Relaxed structures: Fd-3m Si(111) on Cmcm Ca3VN3(010)

7 cells of Si(111) on 2 of Ca3VN3(010), with [12-3] along [101]; the film is strained by −0.7% and −3.5% in the plane and +1.1% along its normal. The learned potential PET-MAD placed the film on the substrate, for up to three pairs of terminations. DFT then relaxed up to 6 Å on each side of the interface, with the rest of the substrate held and the rest of the film rigid, and the same atoms of each slab alone.

The interface (Ca60H7N60Si112V20), relaxed in r2SCAN+rVV10:
259
Lattice="5.0464 8.4955 0 -5.0464 8.4955 0 0 0 64" pbc="T T F"
Ca 1.262 4.247 6.891
Ca 1.262 12.742 6.891
N -1.269 4.245 7.243
Ca -1.259 6.57 7.175
Ca 3.787 6.57 7.175
Ca -1.262 10.415 7.176
Ca 3.784 10.415 7.176
N -1.269 12.74 7.243
N -3.795 6.802 7.261
N 1.251 6.802 7.261
N -3.791 10.178 7.262
N 1.256 10.178 7.262
V -3.781 8.492 7.909
V 1.265 8.492 7.909
V -1.259 4.245 9.032
V -1.259 12.74 9.032
N -1.263 2.587 9.74
N -1.264 5.906 9.736
N -3.785 8.493 9.717
N 1.261 8.493 9.717
N -1.263 11.082 9.74
N -1.264 14.401 9.736
Ca 1.263 2.417 9.807
Ca 1.26 6.073 9.806
Ca 1.263 10.913 9.807
Ca 1.26 14.568 9.806
Ca -1.26 8.493 9.9
Ca 3.786 8.493 9.9
Ca -3.785 8.495 12.11
Ca 1.262 8.495 12.11
Ca -1.262 2.432 12.184
Ca -1.262 6.063 12.184
Ca -1.262 10.928 12.184
Ca -1.262 14.559 12.184
N 1.262 2.605 12.275
N 1.262 5.891 12.275
N -1.262 8.495 12.302
N 3.785 8.495 12.302
N 1.262 11.1 12.275
N 1.262 14.386 12.275
V 1.262 4.248 13.026
V 1.262 12.743 13.026
V -1.262 8.495 14.115
V 3.785 8.495 14.115
N 1.262 4.248 14.839
N 1.262 12.743 14.839
N -1.262 6.852 14.866
N 3.785 6.852 14.866
N -1.262 10.139 14.866
N 3.785 10.139 14.866
Ca -1.262 4.248 15.031
Ca -3.785 6.68 14.957
Ca 1.262 6.68 14.957
Ca -3.785 10.311 14.957
Ca 1.262 10.311 14.957
Ca -1.262 12.743 15.031
Ca 1.262 4.248 17.268
Ca -1.262 6.68 17.342
Ca 3.785 6.68 17.342
Ca -1.262 10.311 17.342
Ca 3.785 10.311 17.342
Ca 1.262 12.743 17.268
N -3.785 6.852 17.433
N 1.262 6.852 17.433
N -3.785 10.139 17.433
N 1.262 10.139 17.433
N -1.262 4.248 17.461
N -1.262 12.743 17.461
V -3.785 8.495 18.185
V 1.262 8.495 18.185
V -1.262 4.248 19.273
V -1.262 12.743 19.273
N -1.262 2.605 20.025
N -1.262 5.891 20.025
N -3.785 8.495 19.998
N 1.262 8.495 19.998
N -1.262 11.1 20.025
N -1.262 14.386 20.025
Ca 1.262 2.432 20.116
Ca 1.262 6.063 20.116
Ca 1.262 10.928 20.116
Ca 1.262 14.559 20.116
Ca -1.262 8.495 20.19
Ca 3.785 8.495 20.19
Ca -3.785 8.495 22.427
Ca 1.262 8.495 22.427
Ca -1.262 2.432 22.501
Ca -1.262 6.063 22.501
Ca -1.262 10.928 22.501
Ca -1.262 14.559 22.501
N 1.262 2.605 22.592
N 1.262 5.891 22.592
N -1.262 8.495 22.619
N 3.785 8.495 22.619
N 1.262 11.1 22.592
N 1.262 14.386 22.592
V 1.262 4.248 23.343
V 1.262 12.743 23.343
V -1.262 8.495 24.432
V 3.785 8.495 24.432
N 1.262 4.248 25.156
N -1.262 6.852 25.183
N 3.785 6.852 25.183
N -1.262 10.139 25.183
N 3.785 10.139 25.183
N 1.262 12.743 25.156
Ca -1.262 4.248 25.349
Ca -3.785 6.68 25.275
Ca 1.262 6.68 25.275
Ca -3.785 10.311 25.275
Ca 1.262 10.311 25.275
Ca -1.262 12.743 25.349
Ca 1.264 4.171 27.601
Ca -1.26 6.691 27.644
Ca 3.801 6.698 27.638
Ca -1.277 10.293 27.624
Ca 1.263 12.815 27.609
N -1.259 4.242 27.653
N -3.832 6.797 27.653
N -3.735 10.192 27.651
Ca 3.784 10.294 27.657
N 1.331 6.928 27.821
N 1.196 10.075 27.825
N -1.266 12.74 28.053
V -3.79 8.496 28.333
V 1.26 8.501 28.648
V -1.251 4.251 29.447
N -1.304 2.495 29.949
N -1.216 6.002 29.921
V -1.264 12.733 29.853
N -3.811 8.5 30.061
Ca 1.153 6.096 30.315
Ca 1.402 10.893 30.34
Ca 1.054 2.347 30.465
Ca -3.571 6.159 30.472
Ca -1.391 8.439 30.548
N 1.229 8.492 30.589
Ca 3.921 8.558 30.647
N -1.416 11.112 30.732
N -1.117 14.349 30.725
Si 1.242 8.482 32.409
Si -1.522 11.006 32.521
Si -1.023 14.457 32.521
Si 0.472 4.71 32.666
Si 1.992 12.307 32.684
Si -2.374 7.261 32.941
Si -0.156 1.254 33.013
Si 1.905 6.416 33.407
Si 2.648 10.181 33.422
Si -0.876 8.939 33.462
Si 0.461 16.102 33.513
Si 1.394 2.833 33.582
Si -1.558 5.245 33.636
Si -0.138 12.558 33.551
Si 1.963 6.48 35.795
Si -0.882 8.908 35.83
Si 2.643 10.086 35.798
Si 1.302 2.797 35.91
Si -1.615 5.217 35.939
Si -0.224 12.534 35.889
Si 0.476 16.112 35.857
Si -3.056 9.223 36.645
Si -0.888 3.157 36.657
Si -0.165 6.861 36.662
Si 3.399 8.073 36.668
Si 0.539 10.507 36.689
Si -2.352 12.953 36.687
Si 1.266 14.113 36.692
Si -0.894 3.209 39.023
Si -0.173 6.85 39.023
Si 3.431 8.063 39.023
Si -3.057 9.277 39.023
Si 0.548 10.491 39.023
Si -2.336 12.918 39.023
Si 1.268 14.132 39.023
Si -0.158 1.176 39.844
Si 0.563 4.817 39.844
Si -2.321 7.244 39.844
Si 1.284 8.458 39.844
Si -1.6 10.885 39.844
Si 2.005 12.099 39.844
Si -0.879 14.526 39.844
Si -0.173 1.186 42.194
Si 0.547 4.827 42.194
Si -2.336 7.254 42.194
Si 1.268 8.468 42.194
Si -1.615 10.895 42.194
Si 1.989 12.109 42.194
Si -0.894 14.536 42.194
Si 1.284 2.794 43.015
Si -1.6 5.221 43.015
Si 2.005 6.435 43.015
Si -4.483 7.649 43.015
Si -0.879 8.862 43.015
Si 2.726 10.076 43.015
Si -0.158 12.503 43.015
Si 1.268 2.804 45.366
Si -1.615 5.231 45.366
Si 1.989 6.445 45.366
Si -4.499 7.659 45.366
Si -0.894 8.872 45.366
Si 2.71 10.086 45.366
Si -0.173 12.513 45.366
Si -0.879 3.199 46.187
Si -0.158 6.84 46.187
Si 3.447 8.053 46.187
Si -3.042 9.267 46.187
Si 0.563 10.48 46.187
Si -2.321 12.908 46.187
Si 1.284 14.121 46.187
Si -0.894 3.209 48.537
Si -0.173 6.85 48.537
Si 3.431 8.063 48.537
Si -3.057 9.277 48.537
Si 0.548 10.491 48.537
Si -2.336 12.918 48.537
Si 1.268 14.132 48.537
Si -0.158 1.176 49.358
Si 0.563 4.817 49.358
Si -2.321 7.244 49.358
Si 1.284 8.458 49.358
Si -1.6 10.885 49.358
Si 2.005 12.099 49.358
Si -0.879 14.526 49.358
Si -0.156 1.172 51.702
Si 0.565 4.813 51.702
Si -2.318 7.24 51.702
Si 1.286 8.454 51.702
Si -1.597 10.881 51.702
Si 2.007 12.095 51.702
Si -0.877 14.522 51.702
Si 1.303 2.78 52.518
Si -1.581 5.207 52.518
Si 2.024 6.421 52.518
Si -4.464 7.635 52.518
Si -0.86 8.848 52.518
Si 2.745 10.062 52.518
Si -0.139 12.489 52.518
Si 1.293 2.781 54.863
Si -1.591 5.209 54.863
Si 2.014 6.422 54.863
Si -4.474 7.636 54.863
Si -0.87 8.85 54.863
Si 2.735 10.063 54.863
Si -0.149 12.491 54.863
Si -0.852 3.175 55.654
Si -0.131 6.815 55.654
Si 3.474 8.029 55.654
Si -3.014 9.243 55.654
Si 0.59 10.456 55.654
Si -2.293 12.884 55.654
Si 1.311 14.097 55.654
H -0.847 3.173 57.148
H -0.126 6.814 57.148
H 3.478 8.028 57.148
H -3.01 9.241 57.148
H 0.594 10.455 57.148
H -2.289 12.882 57.148
H 1.315 14.096 57.148

The strained slab of Fd-3m Si(111) alone (H7Si112), relaxed in r2SCAN+rVV10:
119
Lattice="5.0464 8.4955 0 -5.0464 8.4955 0 0 0 38.4" pbc="T T F"
Si -1.654 10.797 6.628
Si 1.207 8.452 6.661
Si 1.888 12.024 7.467
Si -0.227 1.201 7.575
Si 0.571 4.775 7.624
Si -2.286 7.295 7.622
Si -0.991 14.462 7.584
Si -0.772 8.988 7.838
Si -0.344 12.312 7.825
Si 1.455 2.705 7.885
Si 1.888 6.605 7.906
Si 2.565 9.901 7.886
Si -1.643 5.156 8.005
Si -4.515 7.607 8
Si -0.907 8.87 10.219
Si -0.195 12.502 10.234
Si 1.257 2.8 10.266
Si 1.965 6.428 10.28
Si 2.685 10.075 10.269
Si -1.629 5.241 10.379
Si -4.519 7.67 10.378
Si -0.889 3.172 11.096
Si -0.164 6.865 11.115
Si 3.406 8.046 11.12
Si -3.028 9.274 11.11
Si 0.54 10.473 11.099
Si -2.329 12.897 11.099
Si 1.245 14.1 11.112
Si -0.898 3.184 13.46
Si -0.177 6.825 13.46
Si 3.428 8.038 13.46
Si -3.061 9.252 13.46
Si 0.544 10.466 13.46
Si -2.34 12.893 13.46
Si 1.265 14.106 13.46
Si -0.162 1.151 14.281
Si 0.559 4.792 14.281
Si -2.324 7.219 14.281
Si 1.28 8.433 14.281
Si -1.603 10.86 14.281
Si 2.001 12.074 14.281
Si -0.883 14.501 14.281
Si -0.177 1.161 16.632
Si 0.544 4.802 16.632
Si -2.34 7.229 16.632
Si 1.265 8.443 16.632
Si -1.619 10.87 16.632
Si 1.986 12.084 16.632
Si -0.898 14.511 16.632
Si 1.28 2.769 17.453
Si -1.603 5.196 17.453
Si 2.001 6.41 17.453
Si -4.487 7.624 17.453
Si -0.883 8.837 17.453
Si 2.722 10.051 17.453
Si -0.162 12.478 17.453
Si 1.265 2.779 19.803
Si -1.619 5.206 19.803
Si 1.986 6.42 19.803
Si -4.503 7.634 19.803
Si -0.898 8.847 19.803
Si 2.707 10.061 19.803
Si -0.177 12.488 19.803
Si -0.883 3.174 20.624
Si -0.162 6.814 20.624
Si 3.443 8.028 20.624
Si -3.045 9.242 20.624
Si 0.559 10.455 20.624
Si -2.324 12.883 20.624
Si 1.28 14.096 20.624
Si -0.898 3.184 22.975
Si -0.177 6.825 22.975
Si 3.428 8.038 22.975
Si -3.061 9.252 22.975
Si 0.544 10.466 22.975
Si -2.34 12.893 22.975
Si 1.265 14.106 22.975
Si -0.162 1.151 23.795
Si 0.559 4.792 23.795
Si -2.324 7.219 23.795
Si 1.28 8.433 23.795
Si -1.603 10.86 23.795
Si 2.001 12.074 23.795
Si -0.883 14.501 23.795
Si -0.159 1.147 26.14
Si 0.561 4.788 26.14
Si -2.322 7.215 26.14
Si 1.282 8.428 26.14
Si -1.601 10.856 26.14
Si 2.003 12.069 26.14
Si -0.88 14.497 26.14
Si 1.299 2.755 26.956
Si -1.584 5.182 26.956
Si 2.02 6.396 26.956
Si -4.468 7.609 26.956
Si -0.863 8.823 26.956
Si 2.741 10.037 26.956
Si -0.143 12.464 26.956
Si 1.289 2.756 29.301
Si -1.594 5.184 29.301
Si 2.01 6.397 29.301
Si -4.478 7.611 29.301
Si -0.873 8.825 29.301
Si 2.731 10.038 29.301
Si -0.152 12.466 29.301
Si -0.855 3.149 30.092
Si -0.134 6.79 30.092
Si 3.47 8.004 30.092
Si -3.018 9.218 30.092
Si 0.587 10.431 30.092
Si -2.297 12.858 30.092
Si 1.307 14.072 30.092
H -0.851 3.148 31.585
H -0.13 6.789 31.585
H 3.474 8.003 31.585
H -3.014 9.216 31.585
H 0.591 10.43 31.585
H -2.293 12.857 31.585
H 1.312 14.071 31.585
